Relaxed crystal structures

ZnAl2SnO6 (P-3m1), relaxed in r2SCAN+rVV10:
{"group": "P-3m1", "cell": {"a": 3.087, "c": 13.421}, "sites": [["Zn", "1a", 0, 0, 0], ["Al", "2d", "1/3", "2/3", 0.2096], ["Sn", "1b", 0, 0, 0.5], ["O", "2c", 0, 0, 0.2489], ["O", "2d", "1/3", "2/3", 0.0831], ["O", "2d", "1/3", "2/3", 0.4231]]}

ZnAl2SnO6 (C2/m), relaxed in r2SCAN+rVV10:
{"group": "C2/m", "cell": {"a": 10.019, "b": 5.837, "c": 14.547, "beta": 103.82}, "sites": [["Al", "2b", 0, 0.5, 0], ["Sn", "4e", 0.25, 0.25, 0], ["O", "4i", 0.6824, 0, 0.0761], ["O", "4i", 0.1985, 0, 0.0819], ["O", "8j", 0.9467, 0.2646, 0.0756], ["Sn", "4i", 0.047, 0, 0.1542], ["Zn", "4i", 0.7325, 0, 0.221], ["O", "4i", 0.4205, 0, 0.272], ["O", "4i", 0.9304, 0, 0.2557], ["O", "8j", 0.6571, 0.2765, 0.2578], ["Al", "4i", 0.28, 0, 0.3356], ["Al", "8j", 0.0232, 0.2568, 0.3351], ["O", "4i", 0.1302, 0, 0.4], ["O", "4i", 0.6196, 0, 0.4146], ["O", "8j", 0.8953, 0.2768, 0.4149], ["Zn", "4i", 0.8206, 0, 0.4619], ["Al", "2d", 0, 0.5, 0.5]]}

ZnAl2SnO6 (R3), relaxed in r2SCAN+rVV10:
{"group": "R3", "cell": {"a": 5.037, "c": 13.378}, "sites": [["Zn", "3a", 0, 0, 0.138], ["Sn", "3a", 0, 0, 0.3562], ["Al", "3a", 0, 0, 0.6566], ["Al", "3a", 0, 0, 0.8617], ["O", "9b", 0.3328, 0.0015, 0.2612], ["O", "9b", 0.7233, 0.0099, 0.7594]]}

ZnAl2SnO6 (Pna21), relaxed in r2SCAN+rVV10:
{"group": "Pna2_1", "cell": {"a": 5.107, "b": 8.702, "c": 9.31}, "sites": [["Zn", "4a", 0.6814, 0.8351, 0], ["Al", "4a", 0.1839, 0.3465, 0.7767], ["Al", "4a", 0.8336, 0.6532, 0.697], ["Sn", "4a", 0.6691, 0.4707, 0.9956], ["O", "4a", 0.3324, 0.8473, 0.8841], ["O", "4a", 0.0241, 0.495, 0.641], ["O", "4a", 0.5075, 0.6819, 0.6382], ["O", "4a", 0.5517, 0.6633, 0.1315], ["O", "4a", 0.8529, 0.3209, 0.8616], ["O", "4a", 0.3266, 0.4888, 0.8954]]}

ZnAl2SnO6 (Cm), relaxed in r2SCAN+rVV10:
{"group": "Cm", "cell": {"a": 9.718, "b": 5.984, "c": 28.174, "beta": 92.2}, "sites": [["Al", "2a", 0.5, 0, 0.003], ["Al", "4b", 0.2423, 0.2449, -0.0077], ["O", "2a", 0.3327, 0, 0.0281], ["O", "2a", 0.8208, 0, 0.0286], ["O", "4b", 0.0984, 0.2844, 0.0362], ["Zn", "2a", 0.0116, 0, 0.0549], ["Al", "2a", 0.688, 0, 0.0776], ["Zn", "2a", 0.3507, 0, 0.0997], ["O", "2a", 0.0317, 0, 0.1237], ["O", "2a", 0.5436, 0, 0.1211], ["O", "4b", 0.2708, 0.2848, 0.119], ["Al", "2a", 0.8692, 0, 0.1594], ["Al", "4b", 0.618, 0.2498, 0.1589], ["O", "2a", 0.7042, 0, 0.1928], ["O", "2a", 0.1925, 0, 0.1952], ["O", "4b", 0.4664, 0.2836, 0.1974], ["Zn", "2a", 0.3838, 0, 0.2197], ["Al", "2a", 0.0511, 0, 0.2411], ["Zn", "2a", 0.7171, 0, 0.263], ["O", "2a", 0.3973, 0, 0.2878], ["O", "2a", 0.9091, 0, 0.2845], ["O", "4b", 0.6348, 0.2842, 0.2828], ["Al", "2a", 0.2336, 0, 0.323], ["Al", "4b", 0.9835, 0.2498, 0.3229], ["O", "2a", 0.0689, 0, 0.3566], ["O", "2a", 0.5575, 0, 0.3593], ["O", "4b", 0.8311, 0.2834, 0.3611], ["Zn", "2a", 0.7487, 0, 0.3835], ["Al", "2a", 0.4156, 0, 0.4048], ["Zn", "2a", 0.0811, 0, 0.4269], ["O", "2a", 0.7621, 0, 0.4519], ["O", "2a", 0.2732, 0, 0.4482], ["O", "4b", 0.999, 0.2841, 0.4465], ["Al", "2a", 0.5982, 0, 0.4869], ["Al", "4b", 0.3475, 0.2496, 0.4866], ["O", "2a", 0.4335, 0, 0.5196], ["O", "2a", 0.9245, 0, 0.5232], ["O", "4b", 0.1946, 0.2837, 0.5253], ["Zn", "2a", 0.1144, 0, 0.5503], ["Al", "2a", 0.7885, 0, 0.569], ["Zn", "2a", 0.4369, 0, 0.5886], ["O", "2a", 0.1165, 0, 0.6204], ["O", "2a", 0.6276, 0, 0.6147], ["O", "4b", 0.3538, 0.2726, 0.6071], ["Sn", "4b", 0.2116, 0.2482, 0.6564], ["O", "2a", 0.3024, 0, 0.696], ["O", "2a", 0.7941, 0, 0.6977], ["O", "4b", 0.5548, 0.2475, 0.706], ["Sn", "2a", 0.4671, 0, 0.742], ["Sn", "2a", 0.9676, 0, 0.7405], ["O", "4b", 0.3876, 0.2526, 0.7811], ["O", "2a", 0.6294, 0, 0.7938], ["O", "2a", 0.1365, 0, 0.7905], ["Sn", "4b", 0.2297, 0.2505, 0.8266], ["O", "2a", 0.3183, 0, 0.865], ["O", "2a", 0.8162, 0, 0.8692], ["O", "4b", 0.5717, 0.2646, 0.8757], ["Sn", "2a", 0.4913, 0, 0.9048], ["Sn", "2a", 0.9881, 0, 0.9179], ["O", "2a", 0.6464, 0, 0.9601], ["O", "2a", 0.1557, 0, 0.9629], ["O", "4b", 0.907, 0.2719, 0.9549]]}

ZnAl2SnO6 (P-1), relaxed in r2SCAN+rVV10:
{"group": "P-1", "cell": {"a": 6.422, "b": 6.152, "c": 5.813, "alpha": 89.75, "beta": 102, "gamma": 76.21}, "sites": [["Al", "2i", 0.1811, 0.9506, 0.7873], ["Al", "2i", 0.1745, 0.4623, 0.7961], ["Zn", "2i", 0.3078, 0.1683, 0.3047], ["Sn", "2i", 0.3088, 0.6773, 0.3138], ["O", "2i", 0.3211, 0.9151, 0.0836], ["O", "2i", 0.3088, 0.4273, 0.0933], ["O", "2i", 0.3374, 0.9092, 0.5652], ["O", "2i", 0.3438, 0.4254, 0.5814], ["O", "2i", 0.9709, 0.2555, 0.2535], ["O", "2i", 0.9668, 0.758, 0.2514]]}

ZnAl2SnO6 (P1), relaxed in r2SCAN+rVV10:
{"group": "P1", "cell": {"a": 5.717, "b": 5.956, "c": 21.267, "alpha": 94.04, "beta": 89.26, "gamma": 121.37}, "sites": [["Al", "1a", 0, 0.5, 0], ["Al", "1a", 0.4874, 0.4901, 0.0069], ["Al", "1a", 0.4875, -0.0013, 0.007], ["O", "1a", 0.6788, 0.3505, 0.0498], ["O", "1a", 0.6326, 0.8297, 0.0574], ["O", "1a", 0.1826, 0.391, 0.0571], ["O", "1a", 0.1827, 0.8188, 0.0572], ["Zn", "1a", 0.0154, 0.0274, 0.0811], ["Al", "1a", 0.3444, 0.6996, 0.113], ["Zn", "1a", 0.6842, 0.3764, 0.1407], ["O", "1a", 0.0359, 0.0614, 0.1763], ["O", "1a", 0.0617, 0.5735, 0.1734], ["O", "1a", 0.5118, 0.5793, 0.1709], ["O", "1a", 0.5118, 0.0163, 0.1709], ["Al", "1a", 0.7051, 0.9071, 0.2208], ["Al", "1a", 0.2054, 0.9081, 0.2213], ["Al", "1a", 0.2054, 0.4066, 0.2213], ["O", "1a", 0.3767, 0.7548, 0.2681], ["O", "1a", 0.35, 0.2427, 0.2727], ["O", "1a", 0.8999, 0.8013, 0.2745], ["O", "1a", 0.8998, 0.2348, 0.2745], ["Zn", "1a", 0.7318, 0.4407, 0.3009], ["Al", "1a", 0.0625, 0.1132, 0.3295], ["Zn", "1a", 0.3946, 0.7866, 0.3587], ["O", "1a", 0.7508, 0.474, 0.3951], ["O", "1a", 0.7761, 0.9853, 0.3899], ["O", "1a", 0.2258, 0.9933, 0.388], ["O", "1a", 0.2257, 0.4259, 0.388], ["Al", "1a", 0.4161, 0.3176, 0.4387], ["Al", "1a", 0.9191, 0.3162, 0.4383], ["Al", "1a", 0.919, 0.8217, 0.4382], ["O", "1a", 0.0895, 0.1661, 0.4864], ["O", "1a", 0.0796, 0.6622, 0.4892], ["O", "1a", 0.6072, 0.2022, 0.4908], ["O", "1a", 0.6067, 0.6502, 0.4908], ["Zn", "1a", 0.4521, 0.8589, 0.5302], ["Sn", "1a", 0.7874, 0.533, 0.5571], ["Zn", "1a", 0.0785, 0.182, 0.5787], ["O", "1a", 0.4222, 0.8697, 0.6217], ["O", "1a", 0.445, 0.3748, 0.6174], ["O", "1a", 0.9034, 0.3574, 0.6127], ["O", "1a", 0.8973, 0.85, 0.613], ["Sn", "1a", 0.5843, 0.7171, 0.6783], ["Sn", "1a", 0.5968, 0.2126, 0.6788], ["O", "1a", 0.7642, 0.5667, 0.7264], ["O", "1a", 0.7755, 0.0659, 0.7277], ["O", "1a", 0.2525, 0.5581, 0.7338], ["O", "1a", 0.2721, 0.0711, 0.7382], ["Sn", "1a", 0.1108, 0.2536, 0.7915], ["Sn", "1a", 0.1046, 0.7492, 0.7898], ["O", "1a", 0.9262, 0.4224, 0.836], ["O", "1a", 0.9445, 0.9322, 0.842], ["O", "1a", 0.4536, 0.4645, 0.8474], ["O", "1a", 0.4498, 0.9097, 0.8466], ["Al", "1a", 0.6342, 0.7909, 0.8955], ["Sn", "1a", 0.586, 0.2639, 0.8904], ["O", "1a", 0.3423, 0.6597, 0.9585], ["O", "1a", 0.3305, 0.155, 0.9633], ["O", "1a", 0.782, 0.138, 0.9498], ["O", "1a", 0.7829, 0.6156, 0.9502]]}

ZnAl2SnO6 (Cm), no spin, relaxed in r2SCAN+rVV10:
{"group": "Cm", "cell": {"a": 9.727, "b": 5.946, "c": 14.206, "beta": 83.13}, "sites": [["Al", "2a", 0.4995, 0, 0.002], ["Al", "4b", 0.2493, 0.248, -0.0181], ["O", "2a", 0.3211, 0, 0.0572], ["O", "2a", 0.8097, 0, 0.0588], ["O", "4b", 0.0832, 0.2848, 0.0733], ["Zn", "2a", 0.9904, 0, 0.1062], ["Al", "2a", 0.6537, 0, 0.1517], ["Zn", "2a", 0.307, 0, 0.1949], ["O", "2a", 0.9746, 0, 0.2494], ["O", "2a", 0.4881, 0, 0.2428], ["O", "4b", 0.2158, 0.2845, 0.2389], ["Al", "2a", 0.794, 0, 0.3161], ["Al", "4b", 0.5448, 0.2473, 0.3143], ["O", "2a", 0.615, 0, 0.3872], ["O", "2a", 0.1097, 0, 0.3907], ["O", "4b", 0.3724, 0.2761, 0.3942], ["Zn", "2a", 0.2827, 0, 0.453], ["Sn", "2a", 0.9421, 0, 0.4937], ["Zn", "2a", 0.5795, 0, 0.526], ["O", "2a", 0.2378, 0, 0.5903], ["O", "2a", 0.7511, 0, 0.5841], ["O", "4b", 0.48, 0.2527, 0.5782], ["Sn", "4b", 0.3025, 0.2446, 0.6763], ["O", "2a", 0.3816, 0, 0.7497], ["O", "2a", 0.8738, 0, 0.7509], ["O", "4b", 0.618, 0.2407, 0.7595], ["Al", "2a", 0.5302, 0, 0.8193], ["Sn", "2a", 0.0275, 0, 0.8401], ["O", "2a", 0.6656, 0, 0.92], ["O", "2a", 0.175, 0, 0.9272], ["O", "4b", 0.9314, 0.2781, 0.9121]]}

ZnAl2SnO6 (Pc), relaxed in r2SCAN+rVV10:
{"group": "Pc", "cell": {"a": 14.585, "b": 5.706, "c": 10.063, "beta": 103.23}, "sites": [["Al", "2a", -0.006, 0.7384, 0.498], ["Al", "2a", -0.0043, 0.0037, 0.2502], ["Al", "2a", 0.012, 0.4993, 0.2521], ["O", "2a", 0.0682, 0.7476, 0.3554], ["O", "2a", 0.0845, 0.7512, 0.8385], ["O", "2a", 0.0757, 0.0296, 0.1201], ["O", "2a", 0.0812, 0.4732, 0.1152], ["Zn", "2a", 0.1199, 0.759, 0.0365], ["Al", "2a", 0.1636, 0.7573, 0.7151], ["Zn", "2a", 0.205, 0.7479, 0.3976], ["O", "2a", 0.2613, 0.7474, 0.0799], ["O", "2a", 0.2506, 0.7555, 0.5973], ["O", "2a", 0.2522, 0.0229, 0.3177], ["O", "2a", 0.2515, 0.47, 0.3168], ["Al", "2a", 0.3257, 0.7511, 0.9336], ["Al", "2a", 0.3275, 0.003, 0.686], ["Al", "2a", 0.3255, 0.5055, 0.6857], ["O", "2a", 0.3972, 0.7553, 0.7921], ["O", "2a", 0.4051, 0.746, 0.2787], ["O", "2a", 0.4051, 0.0253, 0.552], ["O", "2a", 0.402, 0.4902, 0.548], ["Zn", "2a", 0.4644, 0.759, 0.4771], ["Sn", "2a", 0.5047, 0.7263, 0.1567], ["Zn", "2a", 0.5342, 0.7803, 0.844], ["O", "2a", 0.6008, 0.7453, 0.5304], ["O", "2a", 0.5899, 0.7712, 0.0329], ["O", "2a", 0.5958, 0.0377, 0.7742], ["O", "2a", 0.5832, 0.5066, 0.7792], ["Sn", "2a", 0.6861, 0.6813, 0.4], ["Sn", "2a", 0.6878, -0.0085, 0.6443], ["O", "2a", 0.7576, 0.7376, 0.2533], ["O", "2a", 0.7696, 0.2626, 0.2573], ["O", "2a", 0.7595, 0.9711, 0.4962], ["O", "2a", 0.774, 0.4637, 0.519], ["Sn", "2a", 0.8521, 0.2142, 0.4499], ["Al", "2a", 0.8308, 0.4894, 0.6993], ["O", "2a", 0.9325, 0.7282, 0.6493], ["O", "2a", 0.9245, 0.7414, 0.1537], ["O", "2a", 0.9364, 0.0156, 0.8943], ["O", "2a", 0.9248, 0.5016, 0.8754]]}

ZnAl2SnO6 (P1), relaxed in r2SCAN+rVV10:
{"group": "P1", "cell": {"a": 14.611, "b": 5.706, "c": 10.069, "alpha": 90.11, "beta": 103.49, "gamma": 89.45}, "sites": [["Al", "1a", -0.006, 0.7384, 0.498], ["Al", "1a", -0.0031, -0.0008, 0.2492], ["Al", "1a", 0.0162, 0.4952, 0.2529], ["O", "1a", 0.0673, 0.7452, 0.353], ["O", "1a", 0.0821, 0.7504, 0.836], ["O", "1a", 0.0737, 0.0272, 0.1177], ["O", "1a", 0.0797, 0.4695, 0.1135], ["Zn", "1a", 0.1193, 0.7553, 0.0343], ["Al", "1a", 0.1634, 0.7516, 0.7132], ["Zn", "1a", 0.207, 0.7417, 0.3983], ["O", "1a", 0.2587, 0.74, 0.0787], ["O", "1a", 0.2494, 0.747, 0.5962], ["O", "1a", 0.2512, 0.0151, 0.3168], ["O", "1a", 0.2497, 0.4613, 0.3162], ["Al", "1a", 0.3232, 0.7431, 0.9316], ["Al", "1a", 0.3284, -0.0045, 0.6845], ["Al", "1a", 0.3275, 0.4937, 0.6849], ["O", "1a", 0.3936, 0.7453, 0.7927], ["O", "1a", 0.4029, 0.7342, 0.2785], ["O", "1a", 0.4058, 0.0182, 0.5556], ["O", "1a", 0.4032, 0.4678, 0.552], ["Zn", "1a", 0.459, 0.7409, 0.4837], ["Sn", "1a", 0.5006, 0.7142, 0.1547], ["Zn", "1a", 0.5301, 0.771, 0.8327], ["O", "1a", 0.5957, 0.7441, 0.5282], ["O", "1a", 0.583, 0.7691, 0.0267], ["O", "1a", 0.5851, 0.0412, 0.7689], ["O", "1a", 0.5654, 0.4868, 0.7635], ["Sn", "1a", 0.6793, 0.6806, 0.4012], ["Sn", "1a", 0.6745, 0.002, 0.6374], ["O", "1a", 0.7495, 0.7456, 0.2528], ["O", "1a", 0.7615, 0.2414, 0.2623], ["O", "1a", 0.752, 0.9719, 0.4951], ["O", "1a", 0.7724, 0.4639, 0.5157], ["Sn", "1a", 0.8485, 0.199, 0.4551], ["Al", "1a", 0.8245, 0.4871, 0.6985], ["O", "1a", 0.9309, 0.7339, 0.645], ["O", "1a", 0.9231, 0.7463, 0.144], ["O", "1a", 0.9345, 0.021, 0.8905], ["O", "1a", 0.9204, 0.5064, 0.871], ["Al", "1a", -0.0051, 0.2628, 0.9929], ["Al", "1a", -0.0047, 0.996, 0.7479], ["Al", "1a", 0.0086, 0.5034, 0.7485], ["O", "1a", 0.066, 0.2541, 0.8529], ["O", "1a", 0.0834, 0.2414, 0.3369], ["O", "1a", 0.074, 0.9682, 0.6171], ["O", "1a", 0.0789, 0.5239, 0.6131], ["Zn", "1a", 0.1214, 0.2379, 0.5373], ["Al", "1a", 0.1644, 0.2346, 0.2147], ["Zn", "1a", 0.2043, 0.2473, 0.8955], ["O", "1a", 0.2594, 0.2443, 0.5782], ["O", "1a", 0.2478, 0.2369, 0.0956], ["O", "1a", 0.2494, 0.9708, 0.8157], ["O", "1a", 0.2493, 0.5225, 0.8147], ["Al", "1a", 0.3283, 0.2394, 0.4366], ["Al", "1a", 0.3263, 0.988, 0.1856], ["Al", "1a", 0.3235, 0.4857, 0.1853], ["O", "1a", 0.3944, 0.2355, 0.2897], ["O", "1a", 0.4051, 0.2417, 0.7735], ["O", "1a", 0.4016, 0.9653, 0.0507], ["O", "1a", 0.3986, 0.4996, 0.0467], ["Zn", "1a", 0.4575, 0.2302, 0.969], ["Al", "1a", 0.4956, 0.2596, 0.6553], ["Zn", "1a", 0.5309, 0.2173, 0.3505], ["O", "1a", 0.5946, 0.2629, 0.0285], ["O", "1a", 0.5738, 0.2314, 0.5395], ["O", "1a", 0.5891, 0.9575, 0.2711], ["O", "1a", 0.5824, 0.4834, 0.2776], ["Sn", "1a", 0.6701, 0.316, 0.8847], ["Sn", "1a", 0.6755, 0.0068, 0.1359], ["O", "1a", 0.7517, 0.2613, 0.7497], ["O", "1a", 0.7638, 0.7455, 0.7484], ["O", "1a", 0.7547, 0.0418, 0.9964], ["O", "1a", 0.7613, 0.5483, -0.0042], ["Sn", "1a", 0.8452, 0.8019, 0.9376], ["Sn", "1a", 0.8264, 0.4983, 0.1894], ["O", "1a", 0.9318, 0.2703, 0.1455], ["O", "1a", 0.9219, 0.2578, 0.6528], ["O", "1a", 0.933, 0.9787, 0.3892], ["O", "1a", 0.9268, 0.4891, 0.3773]]}

ZnAl2SnO6 (P21), relaxed in r2SCAN+rVV10:
{"group": "P2_1", "cell": {"a": 5.709, "b": 14.213, "c": 5.906, "beta": 121.29}, "sites": [["Al", "2a", 0.9322, 0.012, 0.346], ["Al", "2a", 0.4301, -0.0113, 0.3391], ["Al", "2a", 0.428, -0.0089, 0.845], ["O", "2a", 0.5954, 0.0683, 0.1758], ["O", "2a", 0.5887, 0.0668, 0.6715], ["O", "2a", 0.1227, 0.0804, 0.2171], ["O", "2a", 0.1235, 0.0802, 0.661], ["Zn", "2a", 0.9589, 0.1294, 0.8567], ["Sn", "2a", 0.3107, 0.1758, 0.5313], ["Zn", "2a", 0.5822, 0.2076, 0.17], ["O", "2a", 0.9234, 0.2657, 0.8304], ["O", "2a", 0.9487, 0.2627, 0.3619], ["O", "2a", 0.401, 0.2645, 0.3308], ["O", "2a", 0.3947, 0.2601, 0.8259], ["Sn", "2a", 0.063, 0.3517, 0.1517], ["Al", "2a", 0.0775, 0.3306, 0.6753], ["O", "2a", 0.2401, -0.07, 0.4972], ["O", "2a", 0.267, -0.066, 0.009], ["O", "2a", 0.7688, -0.0756, 0.0404], ["O", "2a", 0.7717, -0.076, 0.4837]]}

ZnAl2SnO6 (P21/c), relaxed in r2SCAN+rVV10:
{"group": "P2_1/c", "cell": {"a": 10.864, "b": 5.026, "c": 7.251, "beta": 96.64}, "sites": [["Zn", "4e", 0.1006, 0.2488, 0.0325], ["Al", "4e", 0.1132, 0.7484, 0.763], ["Al", "4e", 0.3034, 0.7437, 0.0659], ["Sn", "4e", 0.3827, 0.2482, 0.7837], ["O", "4e", 0.0315, 0.0668, 0.307], ["O", "4e", 0.1327, 0.6321, 0.5116], ["O", "4e", 0.2199, 0.0351, 0.682], ["O", "4e", 0.2817, 0.593, 0.8278], ["O", "4e", 0.3685, 0.0703, 0.0276], ["O", "4e", 0.4481, 0.5838, 0.1592]]}
